Relaxed point defects in Ca3TeO6 (R-3)

Each is one defect in a periodic cell, named by the atoms that it adds and removes. Nearby atoms may have rearranged, and its site needn't be the most stable one. Unless it was free, the lattice is the bulk crystal's, which may come from another functional.

One O vacancy (Ca24O47Te8), relaxed in r2SCAN:
79
Lattice="0 0 -11.0504 -9.3912 5.422 -14.7339 0 10.8441 14.7339" pbc="T T T"
O -7.632 5.163 -21.343
O -8.36 6.84 -19.259
O -8.819 9.424 -17.268
Ca -7.964 7.299 -17.084
Ca -5.605 4.91 -16.12
O -7.862 5.218 -15.907
O -5.287 4.221 -13.953
O -3.069 2.504 -13.897
O -7.782 10.587 -13.936
O -8.439 6.645 -13.579
Ca -7.014 8.441 -13.369
Te -4.7 2.715 -12.875
Ca -7.027 5.103 -12.438
O -5.64 6.922 -12.222
O -3.704 4.007 -11.824
O -8.844 9.291 -11.836
O -8.377 12.108 -11.836
O -4.12 6.711 -9.897
O -6.227 8.374 -9.915
O -8.805 14.827 -9.911
Ca -3.276 4.606 -9.674
Ca -7.939 12.72 -9.679
Ca -8.435 8.719 -9.643
Ca -0.911 2.246 -8.941
Ca -6.176 6.267 -8.772
Ca -5.569 10.329 -8.751
O -3.121 2.495 -8.491
O -5.26 4.146 -8.523
O -7.844 10.636 -8.527
Te -4.696 2.716 -7.37
O -5.709 6.844 -6.582
O -3.094 7.898 -6.596
O -5.318 9.649 -6.593
O -3.759 3.946 -6.204
O -8.444 12.077 -6.234
Ca -2.348 5.741 -6.006
Ca -7.042 13.899 -5.997
Te -0.028 0.089 -5.675
Te -4.71 8.133 -5.539
Ca -7.059 10.535 -5.073
Ca -2.47 2.443 -4.957
O -0.949 4.175 -4.863
O -5.637 12.334 -4.845
O -4.094 6.624 -4.479
O -6.326 8.37 -4.487
O -3.71 9.422 -4.495
O -8.836 14.885 -4.52
O -1.548 5.643 -2.563
O -4.111 12.135 -2.529
O -6.246 13.773 -2.547
Ca -8.508 14.128 -2.373
Ca -3.801 5.965 -2.313
Ca -3.242 9.994 -2.306
Ca -1.451 3.576 -1.397
Ca -0.897 7.655 -1.421
Ca -6.138 11.692 -1.388
O -5.281 9.578 -1.165
O -0.59 1.454 -1.132
O -3.156 7.919 -1.149
Te -4.692 8.143 -0.009
Te -9.388 16.259 -0.01
O -1.024 4.159 0.766
O -0.583 6.947 0.771
O -5.679 12.277 0.775
O -3.738 9.367 1.147
Ca -2.323 11.161 1.34
Te -0.004 5.433 1.836
Ca -2.363 7.83 2.292
O -0.951 9.627 2.511
O -1.623 5.668 2.874
O -4.085 12.047 2.905
O -6.321 13.767 2.882
O -1.534 11.055 4.837
Ca -3.806 11.359 5.068
Ca -1.46 8.951 5.973
O -0.58 6.834 6.166
Te -0.005 5.427 7.351
O -1.073 9.448 8.116
O -1.715 11.161 10.204
